Relaxed structures: amorphous SiO2/HfO2 with an oxide layer of 50% Ti and 50% W

Each slab has the added oxide between SiO2 below and HfO2 above. Learned potentials melted, quenched and relaxed it. DFT then relaxed only its middle, for up to 12 steps.

A slab (Hf24O116Si24Ti4W4), relaxed in r2SCAN:
172
Lattice="10.5 0 0 0 10.5 0 0 0 30" pbc="T T F"
O 7.008 1.477 5.353
O 7.602 4.289 5.386
O 7.91 9.407 5.439
O 3.692 1.853 5.554
O 8.846 6.849 5.612
O 3.615 4.779 5.654
O 2.352 7.379 5.729
O 5.194 10.15 5.757
O 0.074 8.82 5.962
Si 6.789 10.482 5.998
Si 7.038 2.917 6.123
O 2.514 9.981 6.056
Si 9.007 8.393 6.165
Si 3.836 0.393 6.307
Si 3.943 3.288 6.308
Si 7.943 5.652 6.259
Si 1.629 8.667 6.45
Si 2.973 6.073 6.476
O 6.534 6.389 6.571
O 5.534 3.272 6.664
O 1.665 5.462 7.228
O 8.116 2.613 7.289
O 2.869 3.189 7.538
O 4.109 6.675 7.482
O 8.678 5.124 7.623
O 6.96 10.434 7.619
O 0.127 3.354 7.841
O 8.649 8.45 7.763
O 3.984 0.674 7.913
Si 5.672 6.67 7.902
Si 1.584 4.051 8.006
Si 9.042 3.619 8.137
O 1.655 8.47 8.076
Si 7.398 9.168 8.539
O 6.181 8.06 8.598
O 5.913 5.393 8.87
Si 3.649 0.5 9.473
O 1.927 4.422 9.548
Si 1.28 8.971 9.603
O 8.97 3.289 9.703
O 2.235 10.274 9.764
O 10.297 9.538 9.929
O 3.754 2.038 9.966
O 7.754 9.779 9.964
Si 6.279 5.222 10.429
O 4.695 10.203 10.436
O 7.855 5.525 10.619
O 5.803 3.721 10.729
O 1.407 7.745 10.69
Si 9.081 10.091 10.839
O 9.318 1.17 11.125
Si 9.682 2.74 11.061
Si 4.56 2.794 11.147
Si 1.919 4.04 11.11
O 0.798 2.863 11.208
O 5.536 6.189 11.535
O 3.344 3.642 11.801
O 1.594 5.38 11.926
Si 4.795 0.15 12.009
Si 8.661 5.361 12.028
Si 0.937 6.84 11.976
O 5.276 1.707 12.093
O 9.836 6.488 12.054
O 9.14 3.805 12.183
O 8.769 9.278 12.228
O 3.343 0.179 12.735
O 5.964 9.773 12.668
O 7.517 5.597 13.15
O 1.476 7.543 13.349
O 8.133 0.935 13.398
W 5.787 6.392 13.406
O 4.099 7.265 13.364
Ti 7.516 9.499 13.546
O 6.62 7.792 14.131
Si 2.824 7.718 14.25
Ti 2.792 0.654 14.451
O 1.066 1.393 14.488
O 5.222 5.143 14.527
O 6.6 2.987 14.793
O 2.98 9.272 14.773
O 4.025 1.872 14.894
W 7.598 1.531 14.972
O 8.736 9.03 15.051
O 6.618 0.119 15.315
Ti 4.734 3.456 15.535
O 2.84 7.144 15.761
O 9.1 1.61 15.991
O 3.066 4.131 16.047
Ti 0.554 1.238 16.185
O 2.122 0.286 16.445
W 8.923 8.767 16.802
Hf 2.931 8.824 16.9
O 0.799 2.948 17.004
O 9.404 7.054 16.955
O 5.427 3.173 17.119
Si 1.876 4.239 17.094
O 10.302 9.964 17.12
O 1.125 5.655 17.199
O 6.017 6.381 17.246
O 4.634 9.539 17.348
O 7.444 9.276 17.607
O 1.581 8.443 18.533
O 3.889 7.477 18.641
O 2.265 3.933 18.668
Hf 0.203 6.525 18.691
O 6.81 1.224 18.76
W 5.473 6.47 18.849
O 1.563 1.098 18.993
O 4.296 1.181 19.016
O 9.604 1.233 19.028
O 9.888 4.655 19.042
O 9.492 8.311 19.02
Hf 5.664 10.048 18.962
Hf 5.49 2.781 19.073
O 4.684 4.769 19.117
Hf 0.462 2.821 19.311
Hf 0.302 9.991 19.322
O 6.238 8.089 19.561
O 7.047 5.871 19.795
O 1.696 6.3 20.151
O 7.106 3.132 20.308
Hf 8.133 1.275 20.383
Hf 2.883 8.064 20.397
Hf 2.928 1.094 20.481
Hf 3.044 4.652 20.456
Hf 8.455 4.684 20.497
Hf 8.101 8.275 20.507
O 7.08 10.058 20.622
O 4.264 9.761 20.687
O 1.758 2.926 20.835
O 1.738 9.792 20.75
O 4.301 2.91 20.885
O 9.57 2.902 20.945
O 9.394 6.517 20.918
O 9.518 9.916 20.942
O 4.19 6.445 20.969
O 3.108 1.174 22.576
O 8.358 1.156 22.575
O 3.109 4.668 22.569
O 8.358 4.657 22.57
O 3.108 8.176 22.572
O 8.358 8.16 22.573
O 0.387 1.167 22.771
O 5.637 1.165 22.768
O 0.387 4.664 22.771
O 5.637 4.665 22.765
O 0.385 8.169 22.772
O 5.637 8.168 22.767
Hf 4.522 2.915 23.054
Hf 9.773 2.914 23.057
Hf 4.525 6.416 23.051
Hf 9.775 6.414 23.056
Hf 4.521 9.917 23.058
Hf 9.771 9.916 23.06
Hf 1.858 1.169 24.162
Hf 7.107 1.16 24.16
Hf 1.863 4.667 24.157
Hf 7.11 4.66 24.155
Hf 1.86 8.17 24.159
Hf 7.108 8.16 24.158
O 3.156 2.923 24.531
O 8.402 2.908 24.528
O 3.158 6.42 24.523
O 8.407 6.404 24.528
O 3.153 9.921 24.533
O 8.402 9.905 24.534
O 0.712 2.919 24.587
O 5.961 2.913 24.582
O 0.718 6.419 24.582
O 5.965 6.413 24.579
O 0.711 9.922 24.588
O 5.96 9.913 24.586

A slab (Hf24O116Si24Ti4W4), relaxed in r2SCAN:
172
Lattice="10.5 0 0 0 10.5 0 0 0 30" pbc="T T F"
O 9.705 2.914 5.346
O 0.666 5.363 5.265
O 2.442 7.147 5.634
O 4.953 0.424 5.705
O 10.183 0.298 5.774
O 7.594 1.298 5.785
O 0.193 8.203 5.871
O 2.316 9.972 5.871
Si 9.18 1.547 6.123
Si 10.303 4.247 6.08
O 4.221 5.457 6.113
Si 0.956 6.766 6.088
O 5.508 2.968 6.24
O 4.506 8.368 6.333
Si 0.749 9.684 6.337
Si 6.073 1.426 6.387
O 6.653 5.391 6.378
Si 3.874 9.891 6.408
O 9.153 5.271 6.539
Si 3.725 6.947 6.57
Si 5.353 4.503 6.757
O 0.578 3.699 7.401
Si 7.882 5.614 7.383
O 9.308 1.839 7.722
O 0.909 6.389 7.687
O 6.154 0.969 7.953
O 7.91 7.113 8.034
O 0.769 9.697 7.97
O 3.804 10.355 7.972
O 3.369 6.848 8.166
O 5.13 4.514 8.378
Si 10.492 2.656 8.497
O 7.689 4.542 8.605
Si 4.909 0.551 8.922
O 1.204 1.643 8.875
Si 2.011 6.292 8.873
Si 0.721 0.12 9.273
Si 6.311 4.751 9.467
O 4.445 1.95 9.599
O 2.283 4.839 9.571
Si 7.68 7.232 9.672
O 9.674 0.052 9.801
O 9.967 3.5 9.759
O 6.35 6.313 9.982
O 1.669 7.331 10.059
O 7.666 8.801 10.132
O 5.089 10.063 10.203
O 1.646 10.119 10.466
O 8.826 6.544 10.606
O 6.165 3.701 10.683
Si 8.871 9.634 10.855
Si 4.972 2.621 10.98
Si 2.555 4.489 11.155
Si 10.149 3.543 11.363
O 3.715 3.452 11.533
O 9.909 8.588 11.523
Si 1.902 7.089 11.646
O 1.173 3.918 11.748
O 2.995 5.909 11.848
Si 4.807 10.422 11.779
O 9.984 2.048 11.86
O 5.503 1.419 11.957
Si 9.607 7.063 11.961
O 9.007 4.442 12.083
Si 1.891 10.005 12.054
O 8.493 0.022 12.162
O 0.55 6.421 12.204
O 3.289 0.278 12.26
O 2.213 8.455 12.416
O 5.239 9.094 12.601
Si 9.731 0.847 12.863
O 0.662 0.063 12.961
Ti 7.837 5.182 13.298
O 6.314 6.446 13.395
O 8.854 6.859 13.371
O 7.026 3.711 13.891
Ti 5.521 7.88 13.959
O 9.242 1.419 14.288
O 3.741 7.195 14.533
O 6.83 9.318 14.569
O 8.967 4.765 14.927
Hf 8.238 2.797 15.191
O 0.955 6.874 15.273
O 4.369 10.409 15.378
O 6.653 1.702 15.702
W 6.052 10.487 15.679
Ti 9.754 6.186 15.782
W 2.638 6.972 15.939
O 1.409 1.993 16.033
O 5.696 7.598 16.019
O 8.348 7.245 16.35
O 9.379 2.835 16.916
O 2.9 5.509 17.001
O 2.688 8.346 16.954
O 6.165 5.288 17.332
O 10.141 5.532 17.336
W 6.782 6.957 17.264
O 6.386 9.948 17.343
W 0.412 1.936 17.401
O 10.137 0.295 17.535
O 0.789 3.49 18.742
O 1.651 1.291 18.788
O 6.226 7.752 18.785
Hf 2.793 4.743 18.945
O 7.974 6.043 18.908
O 8.584 8.624 18.865
O 4.421 0.893 19.049
O 4.553 3.583 19.006
O 7.948 0.602 19.199
O 4.317 8.996 19.248
Ti 9.58 10.033 19.235
O 7.964 3.599 19.267
Hf 9.694 4.915 19.286
O 0.923 9.168 19.262
Hf 6.058 10.207 19.337
Hf 6.219 4.818 19.491
Hf 2.723 10.159 19.519
O 1.349 5.994 19.589
O 4.158 5.996 19.592
O 9.925 1.067 20.515
Hf 7.979 7.507 20.488
Hf 8.054 2.102 20.591
Hf 1.053 2.283 20.599
Hf 4.472 2.25 20.569
Hf 4.692 7.588 20.605
Hf 0.818 7.655 20.609
O 9.658 6.356 20.725
O 6.198 1.136 20.826
O 2.686 3.637 20.869
O 6.339 6.281 20.915
O 2.713 0.971 21.037
O 9.873 3.596 21.015
O 6.334 8.92 21.017
O 6.143 3.588 21.087
O 2.713 8.547 21.055
O 9.647 8.891 21.078
O 0.986 2.441 22.718
O 4.489 2.438 22.713
O 7.987 2.442 22.713
O 0.994 7.691 22.7
O 4.489 7.69 22.711
O 7.988 7.692 22.704
O 0.994 4.966 22.902
O 4.491 4.966 22.903
O 7.992 4.969 22.901
O 0.992 10.221 22.897
O 4.493 10.217 22.91
O 7.99 10.219 22.904
Hf 2.742 3.85 23.197
Hf 6.242 3.852 23.192
Hf 9.74 3.854 23.197
Hf 2.741 9.103 23.189
Hf 6.242 9.104 23.194
Hf 9.741 9.107 23.183
Hf 0.99 1.186 24.298
Hf 4.492 1.189 24.299
Hf 7.991 1.191 24.297
Hf 0.994 6.443 24.286
Hf 4.493 6.437 24.294
Hf 7.992 6.442 24.289
O 2.737 0.04 24.717
O 6.244 0.041 24.725
O 9.743 0.042 24.714
O 2.741 2.483 24.673
O 6.239 2.483 24.668
O 9.735 2.486 24.675
O 2.744 5.292 24.718
O 6.242 5.291 24.717
O 9.743 5.297 24.716
O 2.736 7.735 24.664
O 6.245 7.732 24.666
O 9.742 7.737 24.654

A slab (Hf24O116Si24Ti4W4), relaxed in r2SCAN:
172
Lattice="10.5 0 0 0 10.5 0 0 0 30" pbc="T T F"
O 6.724 8.22 5.149
O 9.567 7.525 5.17
O 1.742 6.793 5.626
O 4.538 7.1 5.67
Si 8.147 7.855 5.938
Si 0.199 6.823 6.148
Si 5.357 8.448 6.087
O 7.968 3.675 6.319
O 10.166 5.298 6.398
Si 3.17 6.574 6.398
O 4.016 9.436 6.429
O 6.979 1.038 6.611
O 5.403 3.307 6.599
O 3.407 5.007 6.65
O 8.493 9.266 6.72
O 7.877 6.436 6.783
Si 6.842 2.643 6.947
Si 8.683 5.002 7.004
O 6.141 8.973 7.444
Si 7.304 10.127 7.432
Si 4.506 4.257 7.565
O 0.11 7.643 7.55
O 3.148 7.397 7.803
Si 3.329 9.028 7.878
O 1.824 9.548 8.127
O 5.345 5.358 8.479
O 6.963 2.756 8.557
O 3.683 3.305 8.577
O 8.854 4.557 8.578
Si 0.592 8.653 8.714
O 7.638 0.006 8.958
O 9.391 1.949 9.204
O 4.172 9.455 9.193
O 10.077 9.801 9.198
Si 8.364 3.208 9.315
Si 9.034 0.43 9.627
Si 5.123 5.819 9.997
O 0.763 7.644 9.969
Si 3.41 3.521 10.217
O 4.962 7.366 10.243
O 3.715 5.12 10.422
O 1.924 3.05 10.719
Si 4.383 8.785 10.659
O 6.485 5.43 10.784
O 8.408 3.51 10.887
O 8.813 0.367 11.229
O 9.986 5.699 11.21
Si 10.486 7.21 11.326
O 2.962 8.727 11.376
O 4.393 2.936 11.451
O 9.241 8.241 11.638
O 0.707 9.948 11.731
Si 9.272 4.418 11.906
O 5.348 9.328 11.864
Si 9.637 9.777 12.063
Si 1.56 3.104 12.35
Si 6.662 5.643 12.39
Si 1.778 8.927 12.416
O -0.001 3.548 12.543
O 1.031 7.478 12.562
O 6.584 7.196 12.806
Si 4.227 3.793 12.873
O 2.633 4.234 12.882
O 8.09 5.014 12.865
O 5.324 4.966 12.966
O 1.899 1.707 13.122
Si 5.793 8.542 13.228
O 9.43 10.025 13.649
O 2.139 9.598 13.815
O 6.882 9.494 13.991
Si 2.442 0.638 14.267
O 4.066 0.614 14.407
O 4.375 3.152 14.354
O 4.666 8.191 14.355
O 6.883 2.075 14.975
W 8.43 9.169 14.982
O 8.151 7.439 15.19
O 9.555 2.074 15.418
O 4.319 5.669 15.516
Ti 5.215 1.369 15.593
O 1.778 3.633 15.619
O 1.758 0.892 15.691
O 8 4.647 15.659
O 10.329 8.758 15.725
O 2.187 7.033 15.798
W 3.459 4.036 15.957
Ti 4.335 7.459 16.003
W 8.088 2.931 16.076
O 7.992 9.986 16.445
O 9.993 6.121 16.584
W 0.663 7.43 16.58
O 5.607 0.077 16.734
O 4.233 2.539 16.699
Hf 0.565 1.983 16.849
O 6.052 7.666 16.862
Hf 7.768 6.346 17.025
O 3.571 8.483 17.449
O 7.039 2.586 17.526
O 9.546 3.357 17.538
O 6.337 5.096 17.547
O 3.126 4.688 17.581
O 10.161 0.534 17.764
Hf 6.495 9.364 18.137
O 0.828 7.902 18.326
O 8.345 8.087 18.284
O 1.465 2.59 18.701
Ti 6.278 3.871 18.849
O 8.471 5.629 18.887
Ti 3.092 9.279 19.022
Hf 9.835 9.536 19.011
O 1.126 5.21 19.244
O 1.493 10.195 19.175
O 4.748 10.16 19.206
O 7.942 10.466 19.16
O 4.875 2.711 19.269
Hf 9.861 4.137 19.355
Hf 2.963 4.091 19.517
O 4.745 5.139 19.452
O 6.273 7.92 19.846
O 7.721 3.256 19.9
O 3 7.828 20.16
Hf 1.276 1.373 20.435
Hf 8.145 6.898 20.41
Hf 1.104 6.762 20.526
O 9.937 7.99 20.514
Hf 4.587 1.229 20.58
Hf 8.255 1.427 20.573
O 10.08 2.6 20.595
Hf 4.821 6.69 20.589
O 9.949 0.153 20.867
O 2.887 2.59 20.852
O 9.872 5.512 21.042
O 2.968 0.097 21.066
O 6.441 0.65 21.12
O 2.865 5.499 21.072
O 6.579 5.686 21.096
O 1.196 1.444 22.684
O 4.708 1.445 22.681
O 8.201 1.451 22.681
O 1.205 6.693 22.676
O 4.7 6.696 22.678
O 8.2 6.698 22.675
O 1.202 4.164 22.872
O 4.701 4.166 22.868
O 8.201 4.171 22.876
O 1.2 9.416 22.873
O 4.701 9.418 22.877
O 8.2 9.421 22.872
Hf 2.95 0.03 23.164
Hf 6.451 0.036 23.166
Hf 9.95 0.036 23.165
Hf 2.951 5.282 23.159
Hf 6.45 5.285 23.158
Hf 9.953 5.282 23.159
Hf 1.2 2.697 24.266
Hf 4.702 2.699 24.263
Hf 8.201 2.698 24.267
Hf 1.2 7.944 24.262
Hf 4.7 7.945 24.265
Hf 8.2 7.948 24.26
O 2.953 1.401 24.633
O 6.455 1.403 24.641
O 9.948 1.402 24.642
O 2.951 6.649 24.634
O 6.45 6.652 24.633
O 9.953 6.652 24.63
O 2.952 3.843 24.689
O 6.448 3.846 24.688
O 9.952 3.845 24.69
O 2.947 9.092 24.692
O 6.451 9.094 24.691
O 9.949 9.093 24.689

A slab (Hf24O116Si24Ti4W4), relaxed in r2SCAN:
172
Lattice="10.5 0 0 0 10.5 0 0 0 30" pbc="T T F"
O 8.241 4.316 5.299
O 5.349 4.508 5.432
O 0.232 5.026 5.419
O 10.277 2.437 5.821
O 2.716 5.594 5.832
O 0.695 7.567 5.889
Si 9.689 3.949 6.005
Si 6.854 4.629 6.114
O 0.072 10.287 6.067
Si 1.188 6.043 6.236
O 2.595 9.152 6.248
O 8.18 1.117 6.261
Si 3.985 4.705 6.358
O 5.634 1.477 6.481
Si 9.772 1.103 6.619
O 3.477 3.138 6.596
O 6.851 6.189 6.624
Si 0.996 9.025 6.556
O 5.046 8.304 7.06
Si 7.044 1.832 7.176
Si 4.295 1.884 7.293
O 6.988 3.467 7.265
Si 3.743 9.258 7.397
O 3.729 0.395 7.611
O 9.613 4.097 7.632
O 4.532 5.652 7.608
Si 5.669 6.847 7.563
O 0.929 5.877 7.847
O 0.747 9.041 8.166
O 9.845 1.242 8.271
O 7.288 1.22 8.672
O 4.702 2.615 8.678
Si 10.188 5.199 8.67
O 3.22 8.6 8.79
O 8.946 6.193 8.955
O 6.398 7.083 8.988
Si 8.691 1.476 9.424
Si 1.737 8.539 9.382
O 3.191 4.649 9.919
Si 7.724 6.712 9.857
O 0.495 4.761 10.035
O 1.626 7.059 10.013
O 8.409 2.976 10.065
Si 4.21 3.345 10.108
O 8.973 0.287 10.469
Si 1.902 5.511 10.496
O 8.109 8.137 10.507
O 1.748 9.649 10.549
O 5.702 3.71 10.638
Si 7.286 3.823 10.945
O 7.516 5.458 10.897
O 3.418 2.464 11.239
Si 8.584 9.471 11.305
O 4.431 9.842 11.419
Si 2.819 9.715 11.762
O 2.143 5.717 12.095
O 9.872 9.003 12.156
O 7.325 9.914 12.232
O 7.527 3.199 12.411
O 2.805 8.306 12.549
O 2.408 0.471 12.647
Si 2.751 2.06 12.712
Ti 5.653 9.542 12.729
O 1.4 2.794 13.174
Si 2.214 6.928 13.184
O 8.677 6.977 13.294
O 5.834 7.763 13.386
Si 9.876 8.15 13.534
O 0.727 7.32 13.706
O 3.908 2.238 13.844
Si 7.329 3.39 13.991
O 5.262 0.028 14.139
O 6.69 4.935 14.061
W 7.101 6.701 14.156
O 3.24 6.688 14.419
O 6.303 2.384 14.698
O 9.363 9.041 14.722
Si 4.952 1.502 14.839
O 8.7 3.253 14.8
Ti 0.545 2.784 14.875
O 10.402 1.149 14.953
O 1.409 4.794 15.008
O 7.385 7.187 15.739
Ti 3.491 8.202 15.738
O 2.709 9.829 15.689
O 1.996 2.409 15.903
W 2.551 5.363 16.238
O 4.221 4.679 16.345
Hf 9.662 10.229 16.299
O 4.543 1.265 16.378
O 8.205 1.136 16.464
O 4.974 8.037 16.586
Ti 2.492 0.877 16.727
O 7.193 4.362 16.693
O 2.371 7.145 16.715
O 9.997 3.666 16.793
W 8.281 2.923 16.867
O 10.412 8.298 17.073
O 0.695 0.469 17.289
O 1.744 4.837 17.705
O 6.715 2.499 18.123
Hf 5.573 4.555 18.121
O 6.694 6.378 18.363
O 2.915 1.086 18.476
O 6.491 9.79 18.452
O 9.182 9.822 18.543
Hf 5.151 0.993 18.627
O 9.411 6.273 18.644
O 4.074 9.571 18.594
O 9.048 2.706 18.688
O 4.227 6.115 18.658
Hf 5.342 7.967 18.709
O 4.38 3.011 18.768
W 10.365 7.974 18.82
O 1.034 2.627 18.914
Hf 0.034 4.333 18.893
Hf 0.182 0.856 19.299
O 1.306 7.01 19.259
O 1.01 9.416 19.454
O 6.674 4.465 19.969
Hf 7.826 6.219 20.03
Hf 2.75 2.743 20.098
Hf 7.725 9.802 20.057
O 6.604 1.042 20.249
Hf 7.676 2.732 20.206
Hf 2.915 6.052 20.189
Hf 2.861 9.9 20.167
O 1.5 4.56 20.277
O 6.7 7.994 20.311
O 9.256 8.06 20.453
O 4.125 0.998 20.591
O 9.15 0.982 20.625
O 9.192 4.469 20.558
O 3.821 7.979 20.558
O 1.572 1.004 20.703
O 3.962 4.444 20.736
O 2.828 2.746 22.267
O 8.077 2.739 22.267
O 2.827 6.241 22.266
O 8.076 6.243 22.266
O 2.826 9.739 22.265
O 8.076 9.742 22.268
O 0.107 2.74 22.463
O 5.356 2.741 22.465
O 0.105 6.237 22.463
O 5.356 6.242 22.462
O 0.103 9.739 22.463
O 5.356 9.742 22.463
Hf 4.244 0.99 22.747
Hf 9.492 0.991 22.749
Hf 4.242 4.492 22.75
Hf 9.492 4.488 22.75
Hf 4.242 7.992 22.749
Hf 9.491 7.988 22.749
Hf 1.58 2.74 23.853
Hf 6.829 2.74 23.854
Hf 1.579 6.238 23.853
Hf 6.828 6.241 23.852
Hf 1.578 9.739 23.85
Hf 6.83 9.741 23.854
O 2.876 0.992 24.218
O 8.127 0.994 24.225
O 2.876 4.494 24.225
O 8.123 4.492 24.221
O 2.877 7.99 24.224
O 8.127 7.991 24.225
O 0.435 0.991 24.276
O 5.684 0.99 24.278
O 0.433 4.489 24.279
O 5.682 4.492 24.277
O 0.435 7.989 24.273
O 5.685 7.993 24.276

A slab (Hf24O116Si24Ti4W4), relaxed in r2SCAN:
172
Lattice="10.5 0 0 0 10.5 0 0 0 30" pbc="T T F"
O 6.974 1.133 5.278
O 1.548 0.157 5.502
O 4.211 0.313 5.458
O 9.504 0.503 5.468
O 8.792 3.213 5.468
Si 8.408 1.641 5.867
O 10.424 8.464 5.996
Si 5.689 0.572 6.128
O 9.564 5.928 6.116
Si 2.854 0.858 6.174
O 3.076 2.492 6.249
Si 0.152 10.073 6.161
Si 8.686 4.574 6.413
O 7.142 5.053 6.394
O 6.045 9.573 6.623
Si 9.586 7.378 6.893
O 4.683 4.481 7.011
O 8.088 7.968 6.992
O 5.433 1.809 7.165
Si 4.251 2.934 7.311
O 8.391 1.663 7.501
Si 5.97 5.375 7.458
O 5.741 6.997 7.537
Si 6.633 8.383 7.535
O 2.651 0.529 7.784
O 0.504 2.255 7.839
O 0.215 10.229 7.797
O 9.149 4.119 7.907
Si 9.465 2.589 8.303
Si 1.196 0.878 8.418
O 10.138 7.206 8.426
O 3.826 2.789 8.85
O 6.43 4.784 8.894
O 6.766 9.087 8.978
O 9.24 2.316 9.887
Si 0.206 7.465 9.928
O 1.432 0.865 9.997
O 1.189 8.752 10.119
O 1.197 6.229 10.19
Si 3.422 3.288 10.301
O 1.893 3.781 10.374
Si 6.356 9.798 10.364
O 7.304 0.592 10.504
Si 6 4.807 10.455
O 4.882 10.47 10.483
O 4.397 4.563 10.581
O 9.707 10.298 10.585
Si 8.778 1.09 10.84
Si 0.789 10.141 10.829
O 6.393 6.263 11
O 9.573 7.616 11.107
Si 1.415 5.047 11.232
O 3.529 2.08 11.352
O 6.691 3.658 11.383
O 6.441 8.77 11.622
Si 4.441 0.828 11.794
O 0.112 4.858 12.173
Si 6.461 7.276 12.253
O 8.939 1.429 12.416
O 2.502 5.384 12.439
O 1.169 10.299 12.374
O 5.648 1.536 12.604
Si 9.318 7.861 12.716
Si 6.13 3.073 12.809
O 3.713 10.287 12.795
O 7.878 7.151 13.041
O 5.183 6.883 13.222
O 9.188 9.413 13.234
O 4.924 4.08 13.312
O 0.078 7.285 13.542
Si 2.291 10.339 13.553
Si 9.037 0.446 13.704
Ti 4.005 5.59 13.732
Ti 0.87 5.356 13.785
O 7.259 2.968 13.939
O 2.245 1.236 14.373
O 1.285 3.699 14.357
O 2.365 6.438 14.557
O 1.975 9.17 14.596
O 7.722 0.527 14.666
O 10.198 1.091 14.684
Ti 1.241 7.649 15.307
W 1.031 2.158 15.48
O 0.03 5.928 15.501
W 7.17 2.04 15.654
O 4.132 5.238 15.651
O 7.008 3.989 16.049
O 5.624 1.605 16.246
O 2.864 3.02 16.237
O 10.254 3.384 16.246
O 8.276 1.847 17.035
Ti 10.329 5.006 17.05
O 1.44 7.742 17.043
O 1.253 1.414 17.071
W 3.43 4.439 17.115
O 5.746 6.501 17.159
O 1.683 5.036 17.3
O 8.481 5.902 17.265
W 6.83 5.113 17.427
O 5.138 3.947 17.89
O 3.491 5.909 18.689
O 7.424 3.771 18.779
O 3.287 0.793 18.921
O 3.057 3.316 18.907
O 10.332 3.327 18.928
O 10.331 5.981 18.86
O 10.235 0.773 18.996
O 6.705 1.062 19.025
O 3.368 8.441 19.014
O 6.859 8.541 19.007
O 10.258 8.469 19.032
Hf 1.577 7.303 19.061
Hf 1.47 1.863 19.205
Hf 4.912 1.937 19.19
Hf 8.593 1.955 19.183
O 6.832 6.085 19.234
Hf 5.079 7.252 19.272
Hf 8.615 7.247 19.361
Hf 3.314 4.646 20.481
Hf 10.397 4.598 20.494
Hf 3.282 9.847 20.48
Hf 6.76 9.942 20.475
Hf 10.276 9.86 20.501
Hf 6.905 4.612 20.606
O 1.643 5.769 20.552
O 1.541 0.475 20.707
O 4.985 0.513 20.72
O 8.506 0.477 20.692
O 5.127 3.209 20.785
O 5.001 5.775 20.752
O 8.676 5.759 20.785
O 1.542 3.194 20.944
O 8.544 3.18 20.948
O 1.56 8.45 20.874
O 5.081 8.484 20.942
O 8.565 8.455 20.978
O 3.311 4.337 22.613
O 6.822 4.335 22.616
O 10.319 4.336 22.616
O 3.314 9.584 22.608
O 6.823 9.584 22.61
O 10.317 9.585 22.609
O 3.313 1.808 22.808
O 6.819 1.807 22.806
O 10.315 1.808 22.811
O 3.317 7.056 22.809
O 6.815 7.055 22.805
O 10.314 7.056 22.809
Hf 1.564 2.923 23.1
Hf 5.066 2.921 23.093
Hf 8.567 2.925 23.098
Hf 1.565 8.171 23.091
Hf 5.067 8.171 23.093
Hf 8.566 8.173 23.091
Hf 3.314 0.332 24.195
Hf 6.817 0.336 24.195
Hf 10.315 0.333 24.197
Hf 3.314 5.585 24.2
Hf 6.815 5.587 24.199
Hf 10.315 5.586 24.202
O 1.564 1.478 24.626
O 5.066 1.48 24.618
O 8.565 1.482 24.625
O 1.567 4.289 24.576
O 5.062 4.29 24.564
O 8.57 4.29 24.575
O 1.564 6.732 24.623
O 5.067 6.733 24.626
O 8.562 6.734 24.623
O 1.568 9.536 24.565
O 5.067 9.539 24.564
O 8.569 9.539 24.567
